Relaxed structures from a DFT study of CoSi2 (Fm-3m); fluorite-type structure, in shear on (111) along [-1-12]

They can include metastable forms, forms that only their symmetry keeps from distorting, and reference structures, such as a clean host or a free molecule. Many lattices were held, and may come from another functional.

The crystal (CoSi2), relaxed in r2SCAN with its shear strain held at 1.4% and its other strains free:
{"group": "C2/m", "cell": {"a": 6.52, "b": 3.75, "c": 3.734, "beta": 124.78}, "sites": [["Co", "2a", 0, 0, 0], ["Si", "4i", 0.2493, 0.5, 0.2499]]}

The crystal (CoSi2), relaxed in r2SCAN with its shear strain held at 3.5% and its other strains free:
{"group": "C2/m", "cell": {"a": 6.542, "b": 3.741, "c": 3.7, "beta": 124.07}, "sites": [["Co", "2a", 0, 0, 0], ["Si", "4i", 0.2481, 0.5, 0.2494]]}

The crystal (CoSi2), relaxed in r2SCAN with its shear strain held at 7% and its other strains free:
{"group": "C2/m", "cell": {"a": 6.578, "b": 3.734, "c": 3.64, "beta": 122.91}, "sites": [["Co", "2a", 0, 0, 0], ["Si", "4i", 0.2453, 0.5, 0.2475]]}

The crystal (CoSi2), relaxed in r2SCAN with its shear strain held at 10.5% and its other strains free:
{"group": "C2/m", "cell": {"a": 6.611, "b": 3.74, "c": 3.574, "beta": 121.77}, "sites": [["Co", "2a", 0, 0, 0], ["Si", "4i", 0.241, 0.5, 0.2438]]}

The crystal (CoSi2), relaxed in r2SCAN with its shear strain held at 14% and its other strains free:
{"group": "C2/m", "cell": {"a": 6.644, "b": 3.75, "c": 3.505, "beta": 120.63}, "sites": [["Co", "2a", 0, 0, 0], ["Si", "4i", 0.2365, 0.5, 0.2399]]}

The crystal (CoSi2), relaxed in r2SCAN with its shear strain held at 17.5% and its other strains free:
{"group": "C2/m", "cell": {"a": 6.678, "b": 3.762, "c": 3.433, "beta": 119.47}, "sites": [["Co", "2a", 0, 0, 0], ["Si", "4i", 0.232, 0.5, 0.2359]]}

The crystal (CoSi2), relaxed in r2SCAN with its shear strain held at 21% and its other strains free:
{"group": "C2/m", "cell": {"a": 6.707, "b": 3.768, "c": 3.368, "beta": 118.21}, "sites": [["Co", "2a", 0, 0, 0], ["Si", "4i", 0.2288, 0.5, 0.2335]]}

The crystal (CoSi2), relaxed in r2SCAN with its shear strain held at 24.5% and its other strains free:
{"group": "C2/m", "cell": {"a": 6.734, "b": 3.772, "c": 3.306, "beta": 116.85}, "sites": [["Co", "2a", 0, 0, 0], ["Si", "4i", 0.2261, 0.5, 0.2319]]}

The crystal (CoSi2), relaxed in r2SCAN with its shear strain held at 28% and its other strains free:
{"group": "C2/m", "cell": {"a": 6.728, "b": 3.801, "c": 3.228, "beta": 115.38}, "sites": [["Co", "2a", 0, 0, 0], ["Si", "4i", 0.221, 0.5, 0.2282]]}

The crystal (CoSi2), relaxed in r2SCAN with its shear strain held at 31.5% and its other strains free:
{"group": "C2/m", "cell": {"a": 6.74, "b": 3.798, "c": 3.178, "beta": 113.76}, "sites": [["Co", "2a", 0, 0, 0], ["Si", "4i", 0.2189, 0.5, 0.2282]]}

The crystal (CoSi2), relaxed in r2SCAN with its shear strain held at 35% and its other strains free:
{"group": "C2/m", "cell": {"a": 6.748, "b": 3.797, "c": 3.131, "beta": 112.05}, "sites": [["Co", "2a", 0, 0, 0], ["Si", "4i", 0.2165, 0.5, 0.228]]}

The crystal (CoSi2), relaxed in r2SCAN with its shear strain held at 38.5% and its other strains free:
{"group": "C2/m", "cell": {"a": 6.77, "b": 3.8, "c": 3.085, "beta": 110.41}, "sites": [["Co", "2a", 0, 0, 0], ["Si", "4i", 0.214, 0.5, 0.2271]]}

The crystal (CoSi2), relaxed in r2SCAN with its shear strain held at 45.5% and its other strains free:
{"group": "C2/m", "cell": {"a": 6.734, "b": 4.017, "c": 2.789, "beta": 107.72}, "sites": [["Co", "2a", 0, 0, 0], ["Si", "4i", 0.199, 0.5, 0.2172]]}

The crystal (CoSi2), relaxed in r2SCAN with its shear strain held at 43.75% and its other strains free:
{"group": "C2/m", "cell": {"a": 6.757, "b": 3.935, "c": 2.877, "beta": 108.45}, "sites": [["Co", "2a", 0, 0, 0], ["Si", "4i", 0.2038, 0.5, 0.2209]]}

The crystal (CoSi2), relaxed in r2SCAN with its shear strain held at 42.87% and its other strains free:
{"group": "C2/m", "cell": {"a": 6.77, "b": 3.875, "c": 2.95, "beta": 108.61}, "sites": [["Co", "2a", 0, 0, 0], ["Si", "4i", 0.2075, 0.5, 0.2239]]}

The crystal (CoSi2), relaxed in r2SCAN with its shear strain held at 42% and its other strains free:
{"group": "C2/m", "cell": {"a": 6.787, "b": 3.825, "c": 3.016, "beta": 108.84}, "sites": [["Co", "2a", 0, 0, 0], ["Si", "4i", 0.2106, 0.5, 0.2257]]}

The crystal (CoSi2), relaxed in PBEsol with its shear strain held at 1.4% and its other strains free:
{"group": "C2/m", "cell": {"a": 6.521, "b": 3.752, "c": 3.735, "beta": 124.78}, "sites": [["Co", "2a", 0, 0, 0], ["Si", "4i", 0.2493, 0.5, 0.2499]]}

The crystal (CoSi2), relaxed in PBEsol with its shear strain held at 3.5% and its other strains free:
{"group": "C2/m", "cell": {"a": 6.542, "b": 3.744, "c": 3.701, "beta": 124.07}, "sites": [["Co", "2a", 0, 0, 0], ["Si", "4i", 0.248, 0.5, 0.2493]]}

The crystal (CoSi2), relaxed in PBEsol with its shear strain held at 7% and its other strains free:
{"group": "C2/m", "cell": {"a": 6.576, "b": 3.739, "c": 3.639, "beta": 122.91}, "sites": [["Co", "2a", 0, 0, 0], ["Si", "4i", 0.245, 0.5, 0.2472]]}

The crystal (CoSi2), relaxed in PBEsol with its shear strain held at 10.5% and its other strains free:
{"group": "C2/m", "cell": {"a": 6.606, "b": 3.748, "c": 3.571, "beta": 121.77}, "sites": [["Co", "2a", 0, 0, 0], ["Si", "4i", 0.2407, 0.5, 0.2435]]}

The crystal (CoSi2), relaxed in PBEsol with its shear strain held at 14% and its other strains free:
{"group": "C2/m", "cell": {"a": 6.636, "b": 3.761, "c": 3.5, "beta": 120.62}, "sites": [["Co", "2a", 0, 0, 0], ["Si", "4i", 0.2362, 0.5, 0.2397]]}

The crystal (CoSi2), relaxed in PBEsol with its shear strain held at 17.5% and its other strains free:
{"group": "C2/m", "cell": {"a": 6.665, "b": 3.777, "c": 3.425, "beta": 119.47}, "sites": [["Co", "2a", 0, 0, 0], ["Si", "4i", 0.2314, 0.5, 0.2354]]}

The crystal (CoSi2), relaxed in PBEsol with its shear strain held at 21% and its other strains free:
{"group": "C2/m", "cell": {"a": 6.69, "b": 3.789, "c": 3.356, "beta": 118.2}, "sites": [["Co", "2a", 0, 0, 0], ["Si", "4i", 0.2278, 0.5, 0.2328]]}

The crystal (CoSi2), relaxed in PBEsol with its shear strain held at 24.5% and its other strains free:
{"group": "C2/m", "cell": {"a": 6.692, "b": 3.823, "c": 3.272, "beta": 116.87}, "sites": [["Co", "2a", 0, 0, 0], ["Si", "4i", 0.2226, 0.5, 0.2286]]}

The crystal (CoSi2), relaxed in PBEsol with its shear strain held at 28% and its other strains free:
{"group": "C2/m", "cell": {"a": 6.698, "b": 3.833, "c": 3.207, "beta": 115.35}, "sites": [["Co", "2a", 0, 0, 0], ["Si", "4i", 0.2194, 0.5, 0.2275]]}

The crystal (CoSi2), relaxed in PBEsol with its shear strain held at 31.5% and its other strains free:
{"group": "C2/m", "cell": {"a": 6.701, "b": 3.837, "c": 3.151, "beta": 113.71}, "sites": [["Co", "2a", 0, 0, 0], ["Si", "4i", 0.2165, 0.5, 0.227]]}

The crystal (CoSi2), relaxed in PBEsol with its shear strain held at 38.5% and its other strains free:
{"group": "C2/m", "cell": {"a": 6.564, "b": 4.117, "c": 2.86, "beta": 110.61}, "sites": [["Co", "2a", 0, 0, 0], ["Si", "4i", 0.1992, 0.5, 0.219]]}

The crystal (CoSi2), relaxed in PBEsol with its shear strain held at 36.75% and its other strains free:
{"group": "C2/m", "cell": {"a": 6.715, "b": 3.863, "c": 3.054, "beta": 111.33}, "sites": [["Co", "2a", 0, 0, 0], ["Si", "4i", 0.2111, 0.5, 0.2251]]}

The crystal (CoSi2), relaxed in PBEsol with its shear strain held at 35% and its other strains free:
{"group": "C2/m", "cell": {"a": 6.708, "b": 3.848, "c": 3.092, "beta": 112.07}, "sites": [["Co", "2a", 0, 0, 0], ["Si", "4i", 0.2132, 0.5, 0.2261]]}

The crystal (CoSi2), relaxed in RPBE with its shear strain held at 1.4% and its other strains free:
{"group": "C2/m", "cell": {"a": 6.611, "b": 3.8, "c": 3.786, "beta": 124.79}, "sites": [["Co", "2a", 0, 0, 0], ["Si", "4i", 0.2494, 0.5, 0.2499]]}

The crystal (CoSi2), relaxed in RPBE with its shear strain held at 3.5% and its other strains free:
{"group": "C2/m", "cell": {"a": 6.633, "b": 3.792, "c": 3.751, "beta": 124.08}, "sites": [["Co", "2a", 0, 0, 0], ["Si", "4i", 0.2481, 0.5, 0.2494]]}

The crystal (CoSi2), relaxed in RPBE with its shear strain held at 7% and its other strains free:
{"group": "C2/m", "cell": {"a": 6.673, "b": 3.783, "c": 3.691, "beta": 122.93}, "sites": [["Co", "2a", 0, 0, 0], ["Si", "4i", 0.2453, 0.5, 0.2474]]}

The crystal (CoSi2), relaxed in RPBE with its shear strain held at 10.5% and its other strains free:
{"group": "C2/m", "cell": {"a": 6.707, "b": 3.789, "c": 3.623, "beta": 121.8}, "sites": [["Co", "2a", 0, 0, 0], ["Si", "4i", 0.2411, 0.5, 0.2438]]}

The crystal (CoSi2), relaxed in RPBE with its shear strain held at 14% and its other strains free:
{"group": "C2/m", "cell": {"a": 6.741, "b": 3.799, "c": 3.553, "beta": 120.66}, "sites": [["Co", "2a", 0, 0, 0], ["Si", "4i", 0.2367, 0.5, 0.24]]}

The crystal (CoSi2), relaxed in RPBE with its shear strain held at 17.5% and its other strains free:
{"group": "C2/m", "cell": {"a": 6.775, "b": 3.812, "c": 3.481, "beta": 119.5}, "sites": [["Co", "2a", 0, 0, 0], ["Si", "4i", 0.2323, 0.5, 0.2362]]}

The crystal (CoSi2), relaxed in RPBE with its shear strain held at 21% and its other strains free:
{"group": "C2/m", "cell": {"a": 6.802, "b": 3.823, "c": 3.411, "beta": 118.25}, "sites": [["Co", "2a", 0, 0, 0], ["Si", "4i", 0.2288, 0.5, 0.2334]]}

The crystal (CoSi2), relaxed in RPBE with its shear strain held at 24.5% and its other strains free:
{"group": "C2/m", "cell": {"a": 6.824, "b": 3.833, "c": 3.346, "beta": 116.88}, "sites": [["Co", "2a", 0, 0, 0], ["Si", "4i", 0.2259, 0.5, 0.2318]]}

The crystal (CoSi2), relaxed in RPBE with its shear strain held at 28% and its other strains free:
{"group": "C2/m", "cell": {"a": 6.823, "b": 3.852, "c": 3.274, "beta": 115.39}, "sites": [["Co", "2a", 0, 0, 0], ["Si", "4i", 0.2215, 0.5, 0.2291]]}

The crystal (CoSi2), relaxed in RPBE with its shear strain held at 31.5% and its other strains free:
{"group": "C2/m", "cell": {"a": 6.83, "b": 3.855, "c": 3.219, "beta": 113.77}, "sites": [["Co", "2a", 0, 0, 0], ["Si", "4i", 0.2187, 0.5, 0.2284]]}

The crystal (CoSi2), relaxed in RPBE with its shear strain held at 35% and its other strains free:
{"group": "C2/m", "cell": {"a": 6.855, "b": 3.86, "c": 3.167, "beta": 112.2}, "sites": [["Co", "2a", 0, 0, 0], ["Si", "4i", 0.216, 0.5, 0.2276]]}

The crystal (CoSi2), relaxed in RPBE with its shear strain held at 42% and its other strains free:
{"group": "C2/m", "cell": {"a": 6.588, "b": 4.332, "c": 2.778, "beta": 108.68}, "sites": [["Co", "2a", 0, 0, 0], ["Si", "4i", 0.1924, 0.5, 0.2192]]}

The crystal (CoSi2), relaxed in RPBE with its shear strain held at 40.25% and its other strains free:
{"group": "C2/m", "cell": {"a": 6.88, "b": 3.897, "c": 3.064, "beta": 109.88}, "sites": [["Co", "2a", 0, 0, 0], ["Si", "4i", 0.2108, 0.5, 0.2258]]}

The crystal (CoSi2), relaxed in RPBE with its shear strain held at 38.5% and its other strains free:
{"group": "C2/m", "cell": {"a": 6.887, "b": 3.87, "c": 3.109, "beta": 110.69}, "sites": [["Co", "2a", 0, 0, 0], ["Si", "4i", 0.2134, 0.5, 0.2268]]}
